Relaxed structures from a DFT study of Cr on Ga's site at the threading edge (a-type) dislocation in GaN (P63mc)

They can include metastable forms and reference structures, such as a clean host or a free molecule. Learned potentials proposed many of the starting structures, and made any amorphous part.

The defect in the dipole's cell (CrGa339N340, net moment 3 μB), relaxed in r2SCAN:
680
Lattice="27.1054 0 -0.0001 1.511 27.6512 -0.0001 0 0 10.3674" pbc="T T T"
Ga 22.856 1.602 -0.001
Ga 12.816 1.774 -0.001
Ga 26.244 1.75 0
Ga 2.552 1.93 0
Ga 9.424 1.947 -0.001
Ga 4.121 4.73 0.001
Ga 7.866 4.753 0.001
Ga 17.979 9.818 0.001
Ga 21.075 9.774 0.001
Ga 24.168 9.843 0.002
Ga 14.915 9.951 0.001
Ga 27.201 10.031 0.002
Ga 11.899 10.135 0.001
Ga 19.532 12.563 0
Ga 22.583 12.56 0.001
Ga 16.504 12.703 0.001
Ga 25.601 12.74 0.002
Ga 13.507 12.902 0.001
Ga 10.532 13.127 0.001
Ga 4.456 13.264 0
Ga 7.519 13.286 0
Ga 18.067 15.436 0.001
Ga 24.041 15.423 0.008
Ga 15.089 15.67 0.001
Ga 12.087 15.866 0.003
Ga 2.899 15.97 0.003
Ga 9.051 16.016 0.003
Ga 5.973 16.055 0.002
Ga 19.681 18.124 0.002
Ga 16.748 18.422 0.003
Ga 25.333 18.442 0.009
Ga 13.708 18.608 0.003
Ga 1.273 18.679 0.007
Ga 10.627 18.748 0.004
Ga 4.378 18.794 0.004
Ga 7.508 18.815 0.003
Ga 18.795 21.138 0.004
Ga 23.172 21.149 -0.001
Ga 15.557 21.294 0
Ga 26.48 21.319 0.001
Ga 2.644 21.484 0.001
Ga 9.113 21.542 0.001
Ga 12.332 21.45 0
Ga 5.886 21.556 0.001
Ga 21.016 23.706 0.006
Ga 17.513 23.911 0.004
Ga 24.538 23.915 0.006
Ga 14.137 24.082 0
Ga 27.938 24.092 0.001
Ga 4.19 24.239 0
Ga 10.803 24.228 0
Ga 7.501 24.283 0
Ga 19.339 26.498 -0.001
Ga 22.714 26.495 -0.001
Ga 15.933 26.669 0.002
Ga 26.135 26.663 0.002
Ga 2.436 26.836 0.001
Ga 12.549 26.842 0.001
Ga 5.83 26.99 -0.001
Ga 9.171 26.991 -0.001
N 17.981 9.823 1.946
N 21.079 9.78 1.945
N 24.173 9.853 1.945
N 14.909 9.961 1.948
N 27.215 10.044 1.944
N 11.88 10.15 1.946
N 3.038 10.371 1.925
N 8.945 10.42 1.925
N 5.99 10.649 1.901
N 19.533 12.57 1.935
N 22.577 12.578 1.935
N 16.508 12.713 1.942
N 25.589 12.762 1.941
N 13.513 12.921 1.945
N 1.44 13.061 1.938
N 10.537 13.139 1.94
N 4.441 13.291 1.931
N 7.53 13.315 1.931
N 21.049 15.303 1.913
N 18.055 15.438 1.933
N 24.034 15.453 1.938
N 15.089 15.691 1.945
N 26.979 15.775 1.94
N 12.092 15.884 1.944
N 2.89 15.988 1.941
N 9.061 16.033 1.942
N 5.973 16.069 1.942
N 19.584 18.12 1.912
N 22.511 18.127 1.864
N 16.7 18.446 1.94
N 25.373 18.49 1.943
N 13.689 18.625 1.946
N 1.288 18.691 1.946
N 4.384 18.8 1.947
N 7.512 18.821 1.948
N 10.625 18.759 1.947
N 18.58 21.163 1.937
N 23.461 21.18 1.926
N 26.572 21.336 1.949
N 19.518 1.533 1.964
N 16.189 1.592 1.965
N 22.854 1.573 1.965
N 26.247 1.723 1.964
N 12.814 1.75 1.965
N 2.557 1.905 1.967
N 9.419 1.926 1.968
N 5.992 2.085 1.974
N 17.88 4.282 1.96
N 21.163 4.264 1.959
N 24.471 4.332 1.961
N 14.585 4.376 1.961
N 0.729 4.49 1.963
N 11.241 4.538 1.964
N 4.167 4.703 1.972
N 7.817 4.726 1.973
N 19.524 7.012 1.954
N 22.733 7.029 1.954
N 16.323 7.08 1.954
N 25.956 7.138 1.955
N 13.121 7.218 1.956
N 2.095 7.354 1.953
N 9.893 7.416 1.954
N 5.214 7.793 1.952
N 6.783 7.806 1.953
N 15.486 21.305 1.951
N 2.672 21.48 1.953
N 5.894 21.549 1.954
N 9.111 21.538 1.954
N 12.312 21.45 1.953
N 21.024 23.642 1.981
N 17.505 23.893 1.969
N 24.551 23.9 1.97
N 14.131 24.067 1.961
N 27.948 24.076 1.962
N 4.192 24.22 1.961
N 10.804 24.212 1.961
N 7.502 24.267 1.961
N 19.345 26.465 1.97
N 22.71 26.462 1.97
N 15.934 26.643 1.966
N 26.136 26.634 1.966
N 2.437 26.809 1.964
N 12.549 26.817 1.964
N 5.826 26.964 1.967
N 9.175 26.968 1.967
Ga 19.913 19.946 2.497
Ga 22.14 19.944 2.475
Ga 17.846 0.677 2.591
Ga 21.189 0.673 2.591
Ga 14.468 0.832 2.593
Ga 24.582 0.822 2.593
Ga 0.884 0.996 2.594
Ga 11.081 1.006 2.594
Ga 4.305 1.168 2.591
Ga 7.678 1.172 2.591
Ga 16.215 3.442 2.591
Ga 19.518 3.382 2.591
Ga 22.828 3.421 2.591
Ga 12.879 3.592 2.592
Ga 26.183 3.561 2.592
Ga 2.481 3.747 2.597
Ga 9.497 3.77 2.596
Ga 5.994 3.964 2.597
Ga 17.908 6.126 2.592
Ga 21.134 6.107 2.592
Ga 14.686 6.222 2.592
Ga 24.373 6.173 2.592
Ga 0.53 6.327 2.591
Ga 11.45 6.381 2.591
Ga 3.82 6.527 2.592
Ga 8.176 6.553 2.594
Ga 16.405 8.923 2.595
Ga 19.521 8.851 2.594
Ga 22.65 8.866 2.594
Ga 25.759 8.974 2.596
Ga 13.327 9.062 2.596
Ga 1.705 9.179 2.597
Ga 10.294 9.249 2.597
Ga 4.614 9.55 2.59
Ga 7.381 9.57 2.59
Ga 21.06 11.609 2.592
Ga 17.986 11.657 2.593
Ga 24.135 11.684 2.594
Ga 14.95 11.805 2.594
Ga 27.159 11.886 2.594
Ga 11.951 12.001 2.593
Ga 3.012 12.193 2.592
Ga 8.977 12.242 2.593
Ga 5.992 12.405 2.592
Ga 19.523 14.388 2.587
Ga 22.578 14.394 2.589
Ga 16.507 14.546 2.592
Ga 25.594 14.592 2.594
Ga 13.53 14.77 2.592
Ga 1.443 14.892 2.592
Ga 10.534 14.971 2.593
Ga 4.451 15.096 2.595
Ga 7.511 15.119 2.595
Ga 21.058 17.103 2.555
Ga 18.068 17.256 2.585
Ga 24.018 17.275 2.575
Ga 15.137 17.537 2.592
Ga 26.944 17.61 2.596
Ga 12.119 17.721 2.593
Ga 2.864 17.81 2.595
Ga 5.954 17.889 2.594
Ga 9.055 17.857 2.594
Ga 16.977 20.268 2.59
Ga 25.074 20.305 2.585
Ga 13.855 20.456 2.588
Ga 28.216 20.514 2.589
Ga 4.303 20.626 2.59
Ga 7.501 20.65 2.591
Ga 10.689 20.589 2.59
Ga 19.151 22.921 2.594
Ga 22.899 22.933 2.594
Ga 15.756 23.125 2.586
Ga 26.309 23.151 2.586
Ga 2.556 23.308 2.589
Ga 12.429 23.281 2.588
Ga 5.86 23.382 2.59
Ga 9.14 23.372 2.59
Ga 21.026 25.548 2.589
Ga 17.593 25.725 2.592
Ga 24.467 25.731 2.592
Ga 14.201 25.9 2.591
Ga 27.88 25.907 2.592
Ga 4.162 26.059 2.591
Ga 7.502 26.11 2.591
Ga 10.833 26.053 2.591
N 17.912 6.13 4.545
N 21.127 6.113 4.545
N 14.711 6.221 4.545
N 24.348 6.178 4.544
N 0.449 6.319 4.541
N 11.535 6.367 4.542
N 3.564 6.486 4.522
N 8.44 6.51 4.523
N 19.517 8.845 4.538
N 16.406 8.911 4.539
N 22.644 8.861 4.538
N 13.345 9.046 4.538
N 25.744 8.963 4.536
N 1.667 9.16 4.532
N 10.337 9.225 4.534
N 4.543 9.535 4.502
N 7.457 9.554 4.503
N 17.974 11.638 4.533
N 21.058 11.595 4.532
N 24.143 11.668 4.532
N 14.944 11.788 4.536
N 27.164 11.873 4.534
N 11.947 11.981 4.537
N 3.009 12.188 4.524
N 8.983 12.235 4.525
N 5.994 12.369 4.513
N 19.507 14.356 4.52
N 22.59 14.366 4.52
N 16.5 14.533 4.531
N 25.599 14.586 4.53
N 13.522 14.751 4.537
N 1.449 14.883 4.532
N 10.527 14.96 4.534
N 4.457 15.08 4.529
N 7.504 15.103 4.53
N 21.05 17.021 4.482
N 18.089 17.251 4.515
N 23.994 17.282 4.51
N 15.153 17.522 4.538
N 26.924 17.603 4.538
N 12.123 17.711 4.54
N 2.858 17.802 4.538
N 9.051 17.848 4.539
N 5.95 17.884 4.538
N 20.247 19.865 4.544
N 21.815 19.869 4.545
N 17.129 20.255 4.546
N 24.928 20.298 4.544
N 13.902 20.454 4.548
N 28.171 20.516 4.548
N 4.289 20.632 4.547
N 10.701 20.59 4.547
N 7.499 20.654 4.546
N 17.843 0.7 4.558
N 21.192 0.698 4.558
N 24.581 0.85 4.556
N 14.468 0.855 4.556
N 0.883 1.025 4.558
N 11.083 1.03 4.558
N 4.31 1.201 4.562
N 7.673 1.203 4.562
N 19.517 3.398 4.553
N 22.826 3.441 4.552
N 16.216 3.457 4.553
N 12.888 3.606 4.553
N 26.175 3.581 4.553
N 2.469 3.762 4.561
N 9.512 3.781 4.561
N 5.995 4.024 4.573
N 19.202 22.946 4.565
N 22.853 22.959 4.565
N 15.778 23.134 4.556
N 26.29 23.165 4.556
N 2.549 23.326 4.553
N 12.435 23.295 4.553
N 5.858 23.398 4.552
N 9.141 23.386 4.552
N 21.027 25.581 4.566
N 17.599 25.745 4.56
N 24.462 25.755 4.559
N 14.203 25.922 4.556
N 27.877 25.935 4.556
N 4.165 26.087 4.557
N 7.502 26.132 4.556
N 10.83 26.078 4.557
Ga 4.887 7.711 5.086
Ga 7.113 7.73 5.088
Ga 16.186 1.616 5.182
Ga 19.517 1.555 5.182
Ga 22.856 1.602 5.183
Ga 12.817 1.772 5.183
Ga 26.244 1.751 5.183
Ga 2.552 1.93 5.183
Ga 9.424 1.947 5.183
Ga 5.993 2.119 5.181
Ga 17.88 4.295 5.181
Ga 21.16 4.281 5.181
Ga 14.591 4.389 5.18
Ga 24.464 4.351 5.18
Ga 0.709 4.504 5.178
Ga 11.262 4.548 5.178
Ga 4.121 4.731 5.184
Ga 7.866 4.753 5.185
Ga 19.522 7.016 5.182
Ga 22.72 7.034 5.181
Ga 16.335 7.081 5.181
Ga 25.911 7.141 5.18
Ga 13.168 7.215 5.179
Ga 1.948 7.346 5.18
Ga 10.044 7.404 5.18
Ga 17.977 9.814 5.185
Ga 21.076 9.774 5.184
Ga 24.168 9.846 5.186
Ga 14.914 9.95 5.184
Ga 27.198 10.037 5.185
Ga 11.899 10.135 5.185
Ga 3.016 10.371 5.18
Ga 8.971 10.417 5.18
Ga 5.993 10.573 5.168
Ga 19.525 12.552 5.185
Ga 22.583 12.563 5.185
Ga 16.502 12.7 5.184
Ga 25.594 12.756 5.185
Ga 13.506 12.902 5.184
Ga 1.448 13.052 5.184
Ga 10.531 13.127 5.184
Ga 4.455 13.263 5.183
Ga 7.518 13.286 5.184
Ga 21.046 15.266 5.179
Ga 18.06 15.43 5.182
Ga 24.025 15.458 5.176
Ga 15.085 15.67 5.185
Ga 26.984 15.76 5.187
Ga 12.085 15.867 5.186
Ga 2.898 15.97 5.187
Ga 9.05 16.016 5.187
Ga 5.972 16.055 5.186
Ga 19.656 18.098 5.173
Ga 22.425 18.114 5.182
Ga 16.74 18.421 5.189
Ga 25.328 18.47 5.187
Ga 13.705 18.609 5.188
Ga 1.27 18.679 5.189
Ga 10.626 18.748 5.187
Ga 4.377 18.794 5.187
Ga 7.508 18.815 5.187
Ga 18.846 21.118 5.182
Ga 23.205 21.134 5.181
Ga 15.572 21.291 5.182
Ga 26.491 21.327 5.185
Ga 12.337 21.45 5.184
Ga 2.648 21.485 5.185
Ga 9.115 21.542 5.184
Ga 5.888 21.556 5.185
Ga 21.024 23.702 5.189
Ga 17.52 23.901 5.188
Ga 24.539 23.914 5.188
Ga 14.139 24.08 5.184
Ga 27.941 24.096 5.185
Ga 4.191 24.239 5.184
Ga 10.805 24.228 5.183
Ga 7.502 24.283 5.184
Ga 19.341 26.496 5.183
Ga 22.714 26.495 5.183
Ga 15.936 26.666 5.185
Ga 26.135 26.663 5.186
Ga 2.437 26.838 5.185
Ga 12.55 26.841 5.184
Ga 5.83 26.99 5.183
Ga 9.172 26.991 5.183
N 19.518 1.533 7.147
N 16.189 1.592 7.149
N 22.854 1.573 7.148
N 26.247 1.723 7.148
N 12.814 1.75 7.148
N 17.88 4.282 7.143
N 21.163 4.264 7.143
N 24.471 4.332 7.144
N 14.585 4.376 7.145
N 0.729 4.49 7.147
N 11.241 4.538 7.148
N 19.524 7.012 7.137
N 22.733 7.029 7.137
N 16.323 7.08 7.138
N 25.956 7.138 7.138
N 13.121 7.218 7.14
N 2.095 7.354 7.136
N 9.893 7.416 7.138
N 5.214 7.793 7.135
N 6.783 7.806 7.136
N 17.98 9.823 7.13
N 21.079 9.78 7.128
N 24.173 9.853 7.128
N 14.909 9.961 7.132
N 27.215 10.045 7.127
N 11.88 10.15 7.13
N 3.038 10.372 7.109
N 8.945 10.42 7.109
N 5.99 10.649 7.085
N 19.532 12.57 7.121
N 22.577 12.578 7.119
N 16.508 12.713 7.126
N 25.588 12.763 7.122
N 13.513 12.921 7.129
N 1.44 13.062 7.122
N 10.537 13.139 7.123
N 4.441 13.292 7.114
N 7.53 13.315 7.115
N 21.048 15.303 7.103
N 18.055 15.437 7.115
N 24.031 15.455 7.104
N 15.089 15.691 7.128
N 26.978 15.775 7.127
N 12.092 15.884 7.128
N 2.889 15.987 7.125
N 9.061 16.033 7.126
N 5.973 16.069 7.125
N 19.584 18.113 7.089
N 22.508 18.133 7.104
N 16.701 18.446 7.127
N 25.368 18.488 7.124
N 13.689 18.625 7.13
N 1.287 18.692 7.129
N 4.384 18.8 7.131
N 7.511 18.821 7.131
N 10.625 18.759 7.131
N 18.58 21.165 7.107
N 23.456 21.175 7.117
N 15.484 21.306 7.132
N 26.568 21.333 7.137
N 2.671 21.479 7.138
N 5.894 21.549 7.138
N 9.11 21.538 7.138
N 12.311 21.45 7.136
N 14.13 24.067 7.145
N 27.947 24.075 7.146
N 4.192 24.219 7.145
N 10.803 24.212 7.145
N 7.502 24.267 7.145
N 15.934 26.643 7.149
N 26.136 26.634 7.149
N 2.437 26.809 7.148
N 12.549 26.818 7.148
N 2.556 1.905 7.151
N 9.418 1.926 7.151
N 5.992 2.085 7.158
N 4.167 4.703 7.156
N 7.817 4.726 7.157
N 21.024 23.641 7.165
N 17.504 23.892 7.152
N 24.551 23.899 7.152
N 19.345 26.465 7.154
N 22.71 26.461 7.154
N 5.826 26.964 7.15
N 9.175 26.968 7.15
Ga 19.894 19.941 7.685
Ga 22.124 19.959 7.67
Ga 17.846 0.677 7.775
Ga 21.189 0.673 7.775
Ga 14.467 0.832 7.776
Ga 24.582 0.821 7.776
Ga 0.884 0.996 7.777
Ga 11.081 1.006 7.777
Ga 4.305 1.168 7.775
Ga 7.678 1.172 7.775
Ga 16.215 3.442 7.775
Ga 19.518 3.382 7.775
Ga 22.828 3.421 7.775
Ga 12.879 3.592 7.776
Ga 26.183 3.561 7.776
Ga 2.481 3.747 7.78
Ga 9.497 3.77 7.78
Ga 5.994 3.964 7.781
Ga 17.908 6.126 7.776
Ga 21.134 6.107 7.776
Ga 14.686 6.222 7.775
Ga 24.373 6.173 7.775
Ga 0.53 6.327 7.775
Ga 11.45 6.381 7.775
Ga 3.82 6.527 7.776
Ga 8.176 6.553 7.777
Ga 16.405 8.923 7.779
Ga 19.521 8.851 7.778
Ga 22.65 8.866 7.778
Ga 25.759 8.975 7.779
Ga 13.327 9.062 7.779
Ga 1.704 9.179 7.781
Ga 10.294 9.249 7.781
Ga 4.614 9.55 7.774
Ga 7.381 9.57 7.773
Ga 21.06 11.609 7.776
Ga 17.985 11.657 7.778
Ga 24.135 11.684 7.778
Ga 14.95 11.805 7.778
Ga 27.158 11.886 7.777
Ga 11.951 12.002 7.777
Ga 3.012 12.193 7.777
Ga 8.977 12.242 7.776
Ga 5.992 12.405 7.776
Ga 19.521 14.387 7.774
Ga 22.581 14.394 7.772
Ga 16.507 14.546 7.776
Ga 25.589 14.592 7.776
Ga 13.53 14.77 7.776
Ga 1.443 14.892 7.777
Ga 10.534 14.971 7.777
Ga 4.45 15.096 7.779
Ga 7.511 15.119 7.778
Ga 21.05 17.1 7.755
Ga 18.069 17.255 7.774
Ga 24.032 17.262 7.775
Ga 15.137 17.537 7.776
Ga 26.942 17.611 7.777
Ga 12.119 17.721 7.777
Ga 2.863 17.81 7.779
Ga 5.954 17.889 7.778
Ga 9.055 17.857 7.777
Ga 16.974 20.271 7.771
Ga 25.069 20.299 7.772
Ga 13.854 20.457 7.771
Ga 28.214 20.513 7.773
Ga 4.302 20.626 7.774
Ga 7.501 20.65 7.774
Ga 10.689 20.589 7.773
Ga 19.148 22.921 7.778
Ga 22.898 22.935 7.774
Ga 15.755 23.125 7.769
Ga 26.308 23.149 7.77
Ga 2.555 23.307 7.773
Ga 12.428 23.282 7.772
Ga 5.859 23.382 7.774
Ga 9.14 23.372 7.773
Ga 21.025 25.548 7.772
Ga 17.592 25.726 7.775
Ga 24.467 25.73 7.775
Ga 14.2 25.9 7.775
Ga 27.879 25.907 7.775
Ga 4.162 26.059 7.775
Ga 7.502 26.11 7.774
Ga 10.833 26.053 7.774
N 17.842 0.702 9.742
N 21.192 0.698 9.742
N 24.581 0.849 9.74
N 14.467 0.857 9.74
N 0.882 1.024 9.742
N 11.082 1.031 9.742
N 4.31 1.201 9.746
N 7.673 1.203 9.746
N 19.517 3.398 9.736
N 22.826 3.44 9.736
N 16.216 3.458 9.736
N 12.887 3.607 9.737
N 26.175 3.581 9.737
N 2.469 3.761 9.744
N 9.512 3.781 9.745
N 17.912 6.13 9.729
N 21.127 6.113 9.729
N 14.712 6.222 9.728
N 24.348 6.177 9.728
N 0.449 6.317 9.725
N 11.536 6.367 9.726
N 3.565 6.485 9.705
N 8.44 6.51 9.706
N 19.517 8.845 9.722
N 16.408 8.914 9.723
N 22.643 8.86 9.721
N 13.345 9.047 9.722
N 25.744 8.961 9.72
N 1.669 9.157 9.716
N 10.337 9.225 9.717
N 4.544 9.535 9.686
N 7.457 9.554 9.687
N 17.979 11.645 9.717
N 21.058 11.595 9.715
N 24.143 11.664 9.716
N 14.946 11.789 9.72
N 27.171 11.862 9.716
N 11.948 11.981 9.721
N 3.01 12.187 9.708
N 8.984 12.235 9.709
N 5.994 12.369 9.697
N 19.525 14.376 9.706
N 22.594 14.36 9.702
N 16.507 14.536 9.715
N 25.614 14.558 9.712
N 13.525 14.751 9.721
N 1.453 14.881 9.716
N 10.529 14.96 9.718
N 4.458 15.08 9.713
N 7.505 15.103 9.713
N 21.104 17.074 9.679
N 24.04 17.198 9.702
N 18.113 17.257 9.703
N 15.159 17.522 9.722
N 26.934 17.601 9.719
N 12.125 17.71 9.724
N 2.86 17.802 9.722
N 9.052 17.848 9.723
N 5.951 17.884 9.722
N 20.152 19.906 9.713
N 17.102 20.262 9.728
N 24.9 20.278 9.732
N 13.893 20.454 9.731
N 28.165 20.515 9.732
N 4.287 20.632 9.73
N 10.698 20.59 9.73
N 7.498 20.654 9.73
N 19.189 22.959 9.749
N 22.849 22.969 9.745
N 15.773 23.137 9.74
N 26.285 23.158 9.74
N 2.547 23.325 9.737
N 12.433 23.295 9.737
N 5.857 23.398 9.735
N 9.14 23.386 9.735
N 21.025 25.583 9.749
N 17.595 25.752 9.742
N 24.462 25.755 9.743
N 14.202 25.924 9.74
N 27.875 25.932 9.74
N 4.164 26.087 9.741
N 7.501 26.132 9.739
N 10.829 26.078 9.74
N 5.995 4.024 9.757
N 21.691 19.906 9.776
Ga 4.888 7.71 10.27
Ga 7.114 7.73 10.271
Cr 22.504 18.223 10.297
Ga 16.185 1.617 10.366
Ga 19.517 1.556 10.366
Ga 5.993 2.119 10.364
Ga 17.88 4.296 10.365
Ga 21.16 4.281 10.365
Ga 14.591 4.39 10.363
Ga 24.463 4.35 10.364
Ga 0.709 4.503 10.362
Ga 11.261 4.548 10.361
Ga 19.522 7.016 10.366
Ga 22.719 7.033 10.365
Ga 16.336 7.082 10.365
Ga 25.911 7.139 10.363
Ga 13.168 7.215 10.363
Ga 1.949 7.344 10.364
Ga 10.044 7.404 10.364
Ga 3.016 10.37 10.363
Ga 8.972 10.417 10.364
Ga 5.993 10.573 10.352
Ga 1.449 13.05 10.366
Ga 21.071 15.294 10.36
Ga 26.983 15.754 10.366
